Relaxed point defects in CsGaSb2 (P42/mnm)

Each is one defect in a periodic cell, named by the atoms that it adds and removes. Nearby atoms may have rearranged, and its site needn't be the most stable one. Unless it was free, the lattice is the bulk crystal's, which may come from another functional.

One Ga vacancy (Cs16Ga15Sb32, charge +1), loosely relaxed in r2SCAN+rVV10:
63
Lattice="11.8057 0 0 0 11.8057 0 0 0 16.4694" pbc="T T T"
Cs 10.191 1.638 0.067
Cs 1.603 4.259 0.089
Cs 10.141 7.48 0.074
Cs 1.685 10.228 0.084
Sb 6.92 1.056 2.467
Sb 4.872 4.856 2.478
Sb 6.849 6.952 2.468
Sb 4.939 10.768 2.473
Sb 0.763 6.633 2.822
Sb 11.047 11.092 2.827
Sb 1.297 1.379 2.937
Sb 10.509 4.547 2.92
Ga 8.876 0.25 4.076
Ga 5.904 2.955 4.067
Ga 2.92 5.665 4.088
Ga 5.9 8.859 4.073
Ga 8.636 6.038 4.16
Ga 0 8.86 4.165
Ga 3.164 11.688 4.176
Sb 9.93 2.58 5.162
Sb 1.865 3.343 5.192
Sb 3.996 7.688 5.63
Sb 9.76 7.963 5.636
Sb 7.803 10.039 5.628
Sb 4.188 1.793 5.73
Sb 7.615 4.131 5.725
Sb 2.033 9.763 5.654
Cs 1.336 1.243 8.24
Cs 7.305 1.319 8.174
Cs 4.522 4.597 8.188
Cs 10.462 4.648 8.24
Cs 1.285 7.23 8.272
Cs 7.157 7.22 8.271
Cs 4.648 10.491 8.284
Cs 10.534 10.476 8.282
Sb 3.966 1.932 10.805
Sb 9.893 1.92 10.792
Sb 7.855 3.947 10.806
Sb 1.929 3.96 10.806
Sb 3.959 7.838 10.816
Sb 9.885 7.82 10.835
Sb 1.934 9.867 10.84
Sb 7.86 9.851 10.826
Ga 5.907 2.948 12.326
Ga 2.941 5.903 12.345
Ga 5.904 8.848 12.344
Ga 8.874 11.797 12.343
Ga 2.955 0.005 12.36
Ga -0.001 2.948 12.352
Ga 8.859 5.881 12.355
Ga 0.003 8.85 12.382
Sb 6.937 1.02 13.85
Sb 1.021 1.025 13.896
Sb 4.879 4.873 13.853
Sb 10.788 4.872 13.902
Sb 1.019 6.912 13.909
Sb 6.924 6.91 13.868
Sb 4.895 10.785 13.873
Sb 10.791 10.786 13.91
Cs 4.253 1.717 16.358
Cs 7.564 4.195 16.39
Cs 4.192 7.575 16.359
Cs 7.608 10.134 16.383

One Ga vacancy (Cs16Ga15Sb32, charge +3), relaxed in r2SCAN+rVV10:
63
Lattice="11.8057 0 0 0 11.8057 0 0 0 16.4694" pbc="T T T"
Cs 10.134 7.513 0.026
Cs 10.203 1.62 0.056
Cs 1.615 4.289 0.072
Cs 1.694 10.21 0.076
Sb 6.91 1.064 2.511
Sb 4.872 4.858 2.527
Sb 6.83 6.956 2.45
Sb 4.948 10.78 2.459
Sb 1.307 1.344 2.843
Sb 10.497 4.598 2.816
Sb 0.751 6.696 2.805
Sb 11.069 11.046 2.815
Ga 8.888 0.109 4.023
Ga 5.906 2.968 4.131
Ga 2.919 5.835 4.055
Ga 8.633 6.058 4.13
Ga 5.895 8.866 4.082
Ga 0.006 8.869 4.228
Ga 3.164 11.685 4.154
Sb 9.961 2.635 4.975
Sb 1.84 3.304 5.019
Sb 7.815 10.007 5.639
Sb 3.993 7.744 5.667
Sb 9.765 7.939 5.657
Sb 2.035 9.807 5.687
Sb 4.132 1.788 5.76
Sb 7.681 4.154 5.751
Cs 7.31 1.326 8.177
Cs 4.524 4.603 8.225
Cs 1.318 1.243 8.282
Cs 10.474 4.63 8.294
Cs 1.268 7.245 8.296
Cs 7.156 7.206 8.332
Cs 10.533 10.454 8.328
Cs 4.67 10.512 8.361
Sb 3.96 1.928 10.818
Sb 9.89 1.913 10.813
Sb 1.932 3.945 10.844
Sb 7.856 3.945 10.821
Sb 3.958 7.825 10.816
Sb 9.88 7.807 10.865
Sb 7.873 9.84 10.877
Sb 1.938 9.865 10.855
Ga 5.904 2.961 12.322
Ga 2.942 0.004 12.37
Ga 11.799 2.937 12.372
Ga 2.95 5.908 12.355
Ga 8.862 5.862 12.377
Ga 5.893 8.831 12.352
Ga 0.009 8.859 12.383
Ga 8.908 11.79 12.367
Sb 6.904 0.984 13.806
Sb 1.02 1.019 13.911
Sb 4.885 4.87 13.863
Sb 10.787 4.854 13.918
Sb 1.004 6.9 13.882
Sb 6.922 6.9 13.869
Sb 4.872 10.764 13.875
Sb 10.806 10.776 13.934
Cs 4.221 1.714 16.303
Cs 7.581 4.192 16.344
Cs 4.185 7.565 16.325
Cs 7.603 10.131 16.352

One Ga vacancy (Cs16Ga15Sb32, charge -1), relaxed in r2SCAN+rVV10:
63
Lattice="11.8057 0 0 0 11.8057 0 0 0 16.4694" pbc="T T T"
Cs 7.571 4.207 0.006
Cs 10.199 1.655 0.221
Cs 10.157 7.44 0.221
Cs 1.645 10.276 0.242
Cs 1.616 4.234 0.26
Sb 6.88 0.976 2.513
Sb 4.915 4.952 2.518
Sb 6.958 6.976 2.538
Sb 4.833 10.76 2.543
Sb 1.017 6.984 2.676
Sb 10.783 10.751 2.681
Sb 11.001 4.676 3.146
Sb 0.792 1.25 3.154
Ga 5.899 2.962 4.014
Ga 2.987 5.93 4.089
Ga 8.841 5.942 4.142
Ga 5.898 8.866 4.124
Ga 8.805 11.802 4.086
Ga 0 8.866 4.222
Ga 2.954 11.792 4.155
Sb 10.064 2.141 5.097
Sb 1.717 3.796 5.105
Sb 3.997 1.981 5.561
Sb 7.789 3.962 5.565
Sb 4.01 7.821 5.711
Sb 9.805 7.886 5.713
Sb 1.99 9.849 5.732
Sb 7.786 9.914 5.712
Cs 7.357 1.303 7.994
Cs 1.294 1.354 7.976
Cs 4.464 4.611 8.016
Cs 10.493 4.55 7.984
Cs 1.258 7.201 8.228
Cs 7.179 7.139 8.262
Cs 10.57 10.503 8.251
Cs 4.637 10.566 8.283
Sb 3.948 1.941 10.743
Sb 7.869 3.938 10.744
Sb 9.906 1.918 10.766
Sb 1.916 3.964 10.784
Sb 3.951 7.834 10.81
Sb 9.9 7.808 10.843
Sb 7.875 9.842 10.816
Sb 1.921 9.861 10.841
Ga 2.955 0.017 12.336
Ga 5.907 2.943 12.276
Ga 8.861 5.852 12.344
Ga 5.91 8.844 12.336
Ga 8.894 11.795 12.336
Ga 0.003 2.94 12.351
Ga 2.934 5.894 12.35
Ga 0.006 8.841 12.412
Sb 6.945 1.029 13.835
Sb 4.885 4.852 13.848
Sb 1.033 1.026 13.911
Sb 10.787 4.851 13.92
Sb 1.019 6.89 13.94
Sb 6.923 6.892 13.861
Sb 4.9 10.798 13.858
Sb 10.799 10.794 13.934
Cs 4.239 1.703 16.427
Cs 4.19 7.602 16.419
Cs 7.613 10.113 16.449

One Ga vacancy (Cs16Ga15Sb32, charge -3), relaxed in r2SCAN+rVV10:
63
Lattice="11.8057 0 0 0 11.8057 0 0 0 16.4694" pbc="T T T"
Cs 4.238 1.697 0.042
Cs 4.181 7.611 0.016
Cs 7.619 10.106 0.036
Cs 7.583 4.217 0.067
Cs 10.149 7.394 0.276
Cs 1.661 10.34 0.313
Cs 10.212 1.699 0.37
Cs 1.598 4.195 0.395
Sb 6.896 0.991 2.543
Sb 4.91 4.929 2.542
Sb 6.966 6.961 2.565
Sb 1.098 7.074 2.568
Sb 10.699 10.649 2.573
Sb 4.843 10.764 2.571
Sb 0.816 1.269 3.159
Sb 10.974 4.651 3.151
Ga 5.901 2.957 4.09
Ga 2.949 5.918 4.07
Ga 5.908 8.86 4.141
Ga 8.852 11.802 4.074
Ga 2.959 0.026 4.169
Ga 8.844 5.9 4.173
Ga 11.802 8.858 4.152
Sb 10.016 2.196 5.013
Sb 1.776 3.725 5.011
Sb 4.12 1.865 5.695
Sb 7.685 4.048 5.696
Sb 3.985 7.821 5.695
Sb 9.829 7.878 5.712
Sb 1.971 9.851 5.702
Sb 7.815 9.91 5.713
Cs 1.24 1.387 7.798
Cs 10.564 4.537 7.815
Cs 7.379 1.275 7.925
Cs 4.401 4.635 7.918
Cs 7.168 7.127 8.236
Cs 1.244 7.208 8.195
Cs 10.559 10.494 8.212
Cs 4.644 10.576 8.243
Sb 3.937 1.94 10.721
Sb 9.909 1.919 10.75
Sb 7.875 3.943 10.719
Sb 1.911 3.965 10.762
Sb 3.947 7.841 10.82
Sb 9.906 7.814 10.845
Sb 7.874 9.843 10.817
Sb 1.913 9.866 10.857
Ga 2.955 0.032 12.342
Ga 0.002 2.944 12.335
Ga 5.906 2.945 12.254
Ga 8.86 5.847 12.335
Ga 2.923 5.889 12.348
Ga 5.909 8.848 12.348
Ga 8.898 11.801 12.338
Ga 0.001 8.844 12.439
Sb 6.948 1.047 13.839
Sb 4.881 4.845 13.847
Sb 1.027 1.046 13.915
Sb 10.782 4.841 13.918
Sb 6.92 6.884 13.865
Sb 4.904 10.812 13.866
Sb 1.017 6.877 13.955
Sb 10.798 10.812 13.954

One Ga vacancy (Cs16Ga15Sb32, charge +2, atomic moments summing to 0.5 μB), relaxed in r2SCAN+rVV10:
63
Lattice="11.8057 0 0 0 11.8057 0 0 0 16.4694" pbc="T T T"
Cs 10.139 7.491 0.044
Cs 10.197 1.629 0.051
Cs 1.603 4.274 0.065
Cs 1.688 10.223 0.059
Sb 6.928 1.056 2.489
Sb 4.866 4.857 2.502
Sb 6.841 6.944 2.458
Sb 4.951 10.775 2.46
Sb 0.75 6.66 2.812
Sb 11.066 11.063 2.819
Sb 1.306 1.358 2.884
Sb 10.497 4.567 2.861
Ga 8.891 0.159 4.051
Ga 5.904 2.956 4.089
Ga 2.912 5.761 4.071
Ga 5.898 8.858 4.072
Ga 8.633 6.042 4.15
Ga 0.003 8.859 4.206
Ga 3.169 11.682 4.16
Sb 9.939 2.607 5.059
Sb 1.862 3.318 5.092
Sb 3.995 7.718 5.649
Sb 7.806 10.015 5.636
Sb 4.166 1.782 5.749
Sb 7.642 4.136 5.744
Sb 9.761 7.945 5.654
Sb 2.036 9.785 5.672
Cs 7.301 1.319 8.198
Cs 4.524 4.6 8.218
Cs 1.332 1.239 8.285
Cs 10.462 4.646 8.283
Cs 1.275 7.236 8.295
Cs 7.156 7.214 8.321
Cs 4.656 10.497 8.334
Cs 10.535 10.468 8.31
Sb 3.964 1.934 10.812
Sb 9.889 1.921 10.806
Sb 1.929 3.96 10.823
Sb 7.853 3.951 10.816
Sb 3.955 7.835 10.824
Sb 9.882 7.82 10.846
Sb 1.933 9.868 10.848
Sb 7.864 9.856 10.842
Ga 5.905 2.951 12.329
Ga 5.901 8.849 12.345
Ga 2.95 0.006 12.363
Ga 11.803 2.947 12.363
Ga 2.94 5.908 12.357
Ga 8.861 5.88 12.365
Ga 0.003 8.851 12.385
Ga 8.884 11.796 12.358
Sb 6.927 1.012 13.845
Sb 1.022 1.025 13.901
Sb 4.881 4.875 13.858
Sb 10.786 4.867 13.909
Sb 1.011 6.911 13.909
Sb 6.922 6.911 13.867
Sb 4.888 10.783 13.872
Sb 10.798 10.784 13.918
Cs 4.236 1.714 16.32
Cs 7.579 4.19 16.346
Cs 4.192 7.576 16.326
Cs 7.604 10.129 16.349

One Ga vacancy (Cs16Ga15Sb32, charge -2, atomic moments summing to 0.4 μB), relaxed in r2SCAN+rVV10:
63
Lattice="11.8057 0 0 0 11.8057 0 0 0 16.4694" pbc="T T T"
Cs 4.243 1.7 0.007
Cs 7.582 4.212 0.04
Cs 7.621 10.116 0.009
Cs 10.151 7.422 0.241
Cs 10.201 1.681 0.283
Cs 1.611 4.213 0.314
Cs 1.658 10.308 0.28
Sb 6.894 0.982 2.531
Sb 4.907 4.944 2.53
Sb 1.046 7.014 2.622
Sb 6.957 6.97 2.55
Sb 10.749 10.713 2.638
Sb 4.849 10.759 2.558
Sb 0.808 1.247 3.128
Sb 10.981 4.669 3.12
Ga 5.898 2.961 4.045
Ga 2.953 0 4.143
Ga 8.83 0.004 4.093
Ga 2.962 5.917 4.084
Ga 8.844 5.92 4.145
Ga 5.904 8.86 4.137
Ga -0.001 8.858 4.187
Sb 10.031 2.175 5.072
Sb 1.752 3.756 5.076
Sb 4.051 1.921 5.617
Sb 7.739 4.005 5.624
Sb 3.994 7.819 5.701
Sb 9.818 7.877 5.708
Sb 1.98 9.851 5.71
Sb 7.802 9.908 5.714
Cs 1.26 1.371 7.894
Cs 10.54 4.548 7.912
Cs 7.357 1.288 7.958
Cs 4.429 4.624 7.957
Cs 7.174 7.132 8.25
Cs 1.248 7.206 8.22
Cs 10.556 10.497 8.235
Cs 4.638 10.575 8.253
Sb 3.944 1.939 10.726
Sb 7.876 3.942 10.731
Sb 9.908 1.917 10.754
Sb 1.915 3.964 10.766
Sb 3.952 7.842 10.818
Sb 9.902 7.813 10.849
Sb 7.872 9.842 10.824
Sb 1.919 9.866 10.857
Ga 2.96 0.029 12.344
Ga 0.004 2.943 12.338
Ga 5.906 2.947 12.26
Ga 2.93 5.89 12.346
Ga 8.861 5.85 12.345
Ga 8.899 11.799 12.341
Ga 0.004 8.842 12.433
Ga 5.909 8.845 12.355
Sb 6.946 1.043 13.837
Sb 1.034 1.042 13.915
Sb 4.88 4.845 13.85
Sb 10.786 4.842 13.922
Sb 1.02 6.879 13.949
Sb 6.919 6.883 13.871
Sb 4.904 10.808 13.872
Sb 10.803 10.806 13.95
Cs 4.181 7.603 16.45

One Sb vacancy (Cs16Ga16Sb31, charge +1), relaxed in r2SCAN+rVV10:
63
Lattice="11.8057 0 0 0 11.8057 0 0 0 16.4694" pbc="T T T"
Cs 10.176 1.582 0.155
Cs 1.582 10.177 0.172
Sb 4.826 4.846 2.456
Sb 6.852 6.878 2.472
Sb 6.879 0.972 2.572
Sb 10.726 4.82 2.553
Sb 0.946 6.913 2.563
Sb 4.782 10.756 2.558
Sb 11.672 11.685 3.205
Ga 2.913 5.836 4.042
Ga 8.918 0.078 4.143
Ga 5.811 2.94 4.054
Ga 8.752 5.866 4.055
Ga 5.841 8.783 4.054
Ga 0.063 8.953 4.142
Ga 11.56 2.788 4.159
Ga 2.741 11.59 4.166
Sb 3.811 1.855 5.488
Sb 1.822 3.849 5.489
Sb 9.827 7.856 5.5
Sb 7.829 9.851 5.512
Sb 7.62 4.06 5.686
Sb 4.036 7.643 5.676
Sb 9.615 2.041 5.793
Sb 2.018 9.638 5.813
Cs 10.499 10.499 8.114
Cs 4.546 4.547 8.164
Cs 10.456 4.652 8.215
Cs 4.646 10.466 8.218
Cs 1.28 1.283 8.269
Cs 7.194 7.196 8.282
Cs 7.149 1.309 8.401
Cs 1.312 7.139 8.403
Sb 3.991 1.943 10.827
Sb 9.933 1.948 10.824
Sb 1.967 3.965 10.829
Sb 7.895 3.978 10.824
Sb 3.997 7.876 10.817
Sb 9.916 7.875 10.804
Sb 1.965 9.913 10.828
Sb 7.892 9.896 10.805
Ga 5.949 2.957 12.338
Ga 2.976 5.93 12.334
Ga 8.903 5.93 12.332
Ga 5.947 8.883 12.331
Ga 2.968 0.027 12.383
Ga 8.91 0.013 12.355
Ga 0.049 2.949 12.382
Ga 0.032 8.893 12.36
Sb 4.916 4.899 13.839
Sb 6.954 6.935 13.847
Sb 6.97 1.022 13.872
Sb 10.817 4.893 13.87
Sb 1.041 6.947 13.87
Sb 4.916 10.799 13.87
Sb 10.81 10.796 13.931
Sb 1.044 1.026 13.954
Cs 4.201 7.591 16.335
Cs 4.298 1.702 16.381
Cs 7.593 4.201 16.369
Cs 1.697 4.295 16.418
Cs 10.09 7.513 16.403
Cs 7.505 10.091 16.454

One Sb vacancy (Cs16Ga16Sb31, charge +3), relaxed in r2SCAN+rVV10:
63
Lattice="11.8057 0 0 0 11.8057 0 0 0 16.4694" pbc="T T T"
Cs 10.167 1.673 0.021
Cs 1.685 10.167 0.027
Sb 6.93 1.016 2.545
Sb 10.768 4.938 2.51
Sb 6.902 6.916 2.545
Sb 4.926 10.778 2.506
Sb 4.873 4.886 2.555
Sb 1.012 6.936 2.551
Sb 10.988 10.981 2.725
Ga 11.618 8.805 4.017
Ga 8.81 11.635 4.017
Ga 5.894 2.951 4.073
Ga 2.946 5.901 4.082
Ga 8.803 5.908 4.111
Ga 5.898 8.818 4.117
Ga 11.594 3.283 4.338
Ga 3.269 11.614 4.329
Sb 9.803 1.841 5.61
Sb 3.972 1.967 5.635
Sb 7.837 3.913 5.614
Sb 1.95 3.981 5.641
Sb 3.893 7.861 5.615
Sb 1.822 9.826 5.607
Sb 9.815 7.807 5.682
Sb 7.797 9.833 5.685
Cs 1.28 1.272 8.284
Cs 7.193 1.29 8.325
Cs 4.601 4.609 8.293
Cs 10.474 4.597 8.294
Cs 1.284 7.196 8.322
Cs 7.198 7.172 8.332
Cs 4.606 10.477 8.294
Cs 10.488 10.503 8.288
Sb 3.959 1.924 10.812
Sb 1.924 3.951 10.817
Sb 7.865 3.955 10.835
Sb 9.877 7.836 10.826
Sb 1.939 9.888 10.84
Sb 7.839 9.858 10.833
Sb 9.877 1.932 10.859
Sb 3.947 7.859 10.853
Ga 5.904 2.93 12.325
Ga 2.93 5.889 12.334
Ga 2.962 0.013 12.373
Ga 0.011 2.961 12.379
Ga 8.872 5.903 12.352
Ga 5.902 8.866 12.366
Ga 11.803 8.85 12.351
Ga 8.852 11.783 12.354
Sb 4.897 4.892 13.819
Sb 1.044 1.038 13.917
Sb 6.933 1.02 13.866
Sb 10.792 4.891 13.894
Sb 1.021 6.93 13.867
Sb 6.934 6.92 13.856
Sb 4.889 10.794 13.898
Sb 10.81 10.811 13.873
Cs 4.313 1.733 16.371
Cs 1.723 4.318 16.371
Cs 7.577 4.252 16.384
Cs 4.247 7.578 16.363
Cs 10.142 7.577 16.382
Cs 7.571 10.138 16.38

One Sb vacancy (Cs16Ga16Sb31, charge -1), relaxed in r2SCAN+rVV10:
63
Lattice="11.8057 0 0 0 11.8057 0 0 0 16.4694" pbc="T T T"
Cs 7.619 4.234 0.044
Cs 4.223 7.623 0.029
Cs 10.081 7.455 0.061
Cs 7.438 10.083 0.081
Cs 10.215 1.605 0.257
Cs 1.605 10.225 0.28
Sb 10.469 10.481 2.334
Sb 6.858 1.037 2.622
Sb 10.957 4.688 2.635
Sb 4.91 4.92 2.646
Sb 1.022 6.867 2.613
Sb 6.941 6.952 2.597
Sb 4.679 10.971 2.64
Ga 11.639 8.85 3.987
Ga 8.841 11.647 3.987
Ga 2.527 0.481 4.071
Ga 0.463 2.546 4.077
Ga 8.945 5.826 4.078
Ga 5.823 8.958 4.079
Ga 5.959 2.993 4.167
Ga 2.975 5.965 4.162
Sb 10.026 1.772 5.478
Sb 1.758 10.043 5.478
Sb 8.008 3.872 5.624
Sb 3.856 8.02 5.608
Sb 4.015 2.025 5.726
Sb 2.01 4.029 5.732
Sb 9.824 7.796 5.66
Sb 7.784 9.84 5.673
Cs 7.277 1.272 8.138
Cs 1.259 7.296 8.132
Cs 1.293 1.294 8.181
Cs 10.573 4.554 8.191
Cs 7.218 7.204 8.229
Cs 10.485 10.492 8.179
Cs 4.558 10.562 8.183
Cs 4.642 4.646 8.313
Sb 3.968 1.926 10.819
Sb 9.898 1.916 10.817
Sb 7.867 3.943 10.81
Sb 1.937 3.954 10.827
Sb 9.882 7.842 10.818
Sb 3.95 7.859 10.804
Sb 1.924 9.89 10.828
Sb 7.852 9.87 10.822
Ga 8.86 5.899 12.348
Ga 5.902 8.856 12.346
Ga 2.95 0.007 12.38
Ga 0.007 2.946 12.378
Ga 5.916 2.944 12.351
Ga 2.948 5.912 12.351
Ga 11.799 8.874 12.371
Ga 8.887 11.793 12.367
Sb 1.021 1.021 13.941
Sb 6.951 1.011 13.884
Sb 4.896 4.891 13.877
Sb 10.79 4.883 13.891
Sb 1.017 6.938 13.89
Sb 6.927 6.924 13.881
Sb 4.89 10.788 13.888
Sb 10.793 10.783 13.939
Cs 4.309 1.739 16.42
Cs 1.736 4.304 16.439

One Sb vacancy (Cs16Ga16Sb31, charge -3), loosely relaxed in r2SCAN+rVV10:
63
Lattice="11.8057 0 0 0 11.8057 0 0 0 16.4694" pbc="T T T"
Cs 10.08 7.449 0
Cs 7.433 10.1 0.031
Cs 4.31 1.687 0.073
Cs 7.699 4.168 0.068
Cs 1.683 4.279 0.119
Cs 4.176 7.696 0.054
Cs 1.562 10.368 0.696
Cs 10.441 1.577 0.772
Sb 10.202 10.215 2.482
Sb 6.95 1.039 2.613
Sb 4.897 4.918 2.567
Sb 1.008 6.951 2.613
Sb 6.956 6.974 2.59
Sb 10.856 4.865 2.713
Sb 4.847 10.896 2.693
Ga 2.58 0.457 3.634
Ga 0.437 2.662 3.746
Ga 5.907 2.977 4.113
Ga 2.962 5.937 4.114
Ga 8.865 5.925 4.145
Ga 11.658 8.825 4.13
Ga 5.909 8.906 4.119
Ga 8.815 11.675 4.127
Sb 1.895 10.083 5.332
Sb 10.042 1.921 5.355
Sb 3.944 1.912 5.564
Sb 7.895 3.93 5.62
Sb 1.925 4.02 5.641
Sb 3.907 7.947 5.592
Sb 9.808 7.79 5.824
Sb 7.77 9.827 5.821
Cs 7.29 1.249 8.035
Cs 1.257 7.3 8.02
Cs 1.311 1.329 8.067
Cs 10.578 4.53 8.08
Cs 4.601 4.556 8.059
Cs 4.519 10.58 8.086
Cs 10.543 10.539 8.154
Cs 7.156 7.152 8.326
Sb 3.968 1.923 10.784
Sb 9.915 1.894 10.824
Sb 7.882 3.923 10.787
Sb 1.946 3.955 10.793
Sb 3.937 7.863 10.777
Sb 9.91 7.857 10.839
Sb 1.905 9.889 10.835
Sb 7.879 9.886 10.841
Ga 5.912 2.942 12.327
Ga 2.949 5.908 12.331
Ga 8.868 5.889 12.334
Ga 5.898 8.857 12.328
Ga 2.941 0.02 12.375
Ga 0.041 2.928 12.376
Ga 11.802 8.889 12.436
Ga 8.907 11.792 12.421
Sb 6.932 1.026 13.894
Sb 4.886 4.879 13.873
Sb 10.8 4.859 13.879
Sb 1.034 6.91 13.909
Sb 6.918 6.911 13.866
Sb 4.88 10.793 13.875
Sb 1.043 1.031 13.993
Sb 10.813 10.807 14.033

One Sb vacancy (Cs16Ga16Sb31, charge +2, atomic moments summing to 0.4 μB), relaxed in r2SCAN+rVV10:
63
Lattice="11.8057 0 0 0 11.8057 0 0 0 16.4694" pbc="T T T"
Cs 10.161 1.682 0.001
Cs 1.681 10.163 0.014
Sb 6.918 1.022 2.538
Sb 4.866 4.877 2.53
Sb 10.756 4.933 2.505
Sb 1.012 6.93 2.542
Sb 6.894 6.908 2.523
Sb 4.919 10.767 2.501
Sb 10.945 10.959 2.69
Ga 11.683 8.825 4.031
Ga 8.809 11.692 4.032
Ga 5.892 2.957 4.065
Ga 2.948 5.899 4.067
Ga 8.79 5.899 4.103
Ga 5.891 8.804 4.104
Ga 11.568 3.273 4.333
Ga 3.268 11.578 4.34
Sb 9.789 1.861 5.648
Sb 3.962 1.957 5.616
Sb 7.803 3.934 5.639
Sb 1.941 3.971 5.617
Sb 3.918 7.82 5.632
Sb 9.824 7.815 5.647
Sb 1.845 9.807 5.657
Sb 7.798 9.84 5.657
Cs 1.283 1.279 8.29
Cs 7.178 1.291 8.342
Cs 4.6 4.608 8.298
Cs 10.474 4.596 8.299
Cs 1.278 7.187 8.34
Cs 7.193 7.181 8.331
Cs 4.604 10.469 8.298
Cs 10.491 10.501 8.282
Sb 3.963 1.926 10.825
Sb 9.895 1.926 10.83
Sb 1.933 3.954 10.832
Sb 7.863 3.956 10.831
Sb 9.878 7.843 10.835
Sb 3.965 7.853 10.826
Sb 1.935 9.885 10.839
Sb 7.851 9.872 10.842
Ga 5.91 2.949 12.337
Ga 2.951 5.907 12.339
Ga 2.955 0.004 12.38
Ga 0.005 2.951 12.381
Ga 8.862 5.903 12.356
Ga -0.001 8.869 12.364
Ga 5.904 8.86 12.358
Ga 8.875 11.804 12.365
Sb 1.033 1.03 13.927
Sb 6.941 1.027 13.868
Sb 4.893 4.888 13.85
Sb 10.793 4.893 13.89
Sb 1.028 6.937 13.869
Sb 6.929 6.924 13.868
Sb 4.897 10.791 13.892
Sb 10.801 10.797 13.913
Cs 4.307 1.737 16.35
Cs 7.582 4.248 16.377
Cs 1.736 4.311 16.363
Cs 4.247 7.583 16.357
Cs 10.143 7.589 16.372
Cs 7.59 10.143 16.386

One Sb vacancy (Cs16Ga16Sb31, charge -2, atomic moments summing to 0.5 μB), loosely relaxed in r2SCAN+rVV10:
63
Lattice="11.8057 0 0 0 11.8057 0 0 0 16.4694" pbc="T T T"
Cs 4.32 1.72 0.026
Cs 7.688 4.178 0.031
Cs 4.185 7.688 0.017
Cs 1.717 4.308 0.071
Cs 10.4 1.563 0.682
Cs 1.551 10.363 0.651
Sb 10.207 10.218 2.449
Sb 6.92 1.031 2.611
Sb 4.92 4.937 2.571
Sb 1.008 6.937 2.615
Sb 6.978 6.982 2.574
Sb 10.887 4.828 2.658
Sb 4.807 10.91 2.651
Ga 2.587 0.447 3.806
Ga 0.412 2.642 3.852
Ga 5.928 2.993 4.106
Ga 8.898 5.894 4.121
Ga 2.978 5.952 4.103
Ga 11.625 8.814 4.108
Ga 5.889 8.92 4.101
Ga 8.794 11.639 4.099
Sb 10.037 1.848 5.399
Sb 1.83 10.07 5.389
Sb 3.974 1.964 5.6
Sb 7.944 3.893 5.606
Sb 1.958 4.012 5.629
Sb 3.879 7.981 5.58
Sb 9.796 7.775 5.805
Sb 7.755 9.819 5.807
Cs 1.303 1.314 8.091
Cs 7.29 1.258 8.082
Cs 10.571 4.532 8.126
Cs 4.62 4.598 8.135
Cs 1.258 7.304 8.063
Cs 4.525 10.567 8.128
Cs 10.523 10.526 8.178
Cs 7.169 7.165 8.354
Sb 3.97 1.928 10.78
Sb 9.918 1.897 10.824
Sb 7.884 3.926 10.791
Sb 1.944 3.957 10.785
Sb 3.938 7.866 10.781
Sb 1.905 9.893 10.836
Sb 9.907 7.861 10.852
Sb 7.879 9.889 10.854
Ga 5.914 2.942 12.323
Ga 2.948 5.907 12.324
Ga 8.869 5.888 12.339
Ga 5.897 8.856 12.332
Ga 2.944 0.024 12.369
Ga 0.043 2.933 12.37
Ga 11.802 8.899 12.435
Ga 8.913 11.798 12.42
Sb 6.935 1.026 13.885
Sb 4.886 4.879 13.863
Sb 10.808 4.862 13.876
Sb 1.035 6.918 13.896
Sb 6.916 6.907 13.861
Sb 4.879 10.795 13.871
Sb 1.049 1.038 13.984
Sb 10.817 10.817 14.032
Cs 10.083 7.445 16.439
Cs 7.434 10.096 16.459

One interstitial Cs atom (Cs17Ga16Sb32, charge +1), relaxed in r2SCAN+rVV10:
65
Lattice="11.8057 0 0 0 11.8057 0 0 0 16.4694" pbc="T T T"
Sb 10.719 4.943 2.388
Sb 0.977 7.008 2.389
Sb 0.895 1.109 2.47
Sb 6.879 1.079 2.528
Sb 4.807 5 2.489
Sb 6.924 6.942 2.48
Sb 4.828 10.83 2.5
Sb 10.755 10.802 2.497
Ga 2.819 0.15 3.981
Ga 11.628 3.031 4
Ga 5.77 3.08 4.012
Ga 8.823 5.849 4.023
Ga 2.887 6.096 4.006
Ga 5.959 8.849 4.011
Ga 0.065 8.907 4.021
Ga 8.856 11.774 4.044
Sb 3.583 2.325 5.465
Sb 1.626 4.29 5.52
Sb 9.761 1.942 5.613
Sb 7.732 3.961 5.623
Sb 10.072 7.653 5.551
Sb 3.988 7.972 5.61
Sb 8.099 9.62 5.559
Sb 1.964 9.996 5.615
Cs 5.765 0.016 5.78
Cs 1.255 1.367 8.163
Cs 4.541 4.645 8.174
Cs 10.486 4.604 8.237
Cs 1.317 7.236 8.211
Cs 7.251 7.152 8.217
Cs 10.561 10.456 8.23
Cs 7.321 1.32 8.664
Cs 4.62 10.413 8.784
Sb 3.96 1.931 10.776
Sb 1.943 3.954 10.811
Sb 9.912 7.789 10.827
Sb 7.895 9.806 10.831
Sb 9.948 1.947 10.869
Sb 7.898 3.983 10.876
Sb 3.939 7.738 10.873
Sb 1.904 9.79 10.877
Ga 5.915 2.924 12.32
Ga 5.916 8.8 12.337
Ga 2.963 11.777 12.319
Ga 8.893 11.78 12.339
Ga 0.057 2.948 12.39
Ga 2.948 5.83 12.403
Ga 8.901 5.897 12.4
Ga 11.8 8.796 12.408
Sb 6.937 0.988 13.837
Sb 4.904 10.76 13.835
Sb 1.062 0.988 13.876
Sb 4.913 4.828 13.884
Sb 10.812 4.848 13.918
Sb 1.039 6.88 13.92
Sb 6.931 6.893 13.884
Sb 10.806 10.773 13.885
Cs 10.108 1.677 16.327
Cs 4.221 7.59 16.331
Cs 10.089 7.616 16.299
Cs 4.236 1.666 16.358
Cs 1.679 4.222 16.455
Cs 7.549 4.23 16.462
Cs 1.661 10.162 16.46
Cs 7.546 10.165 16.462
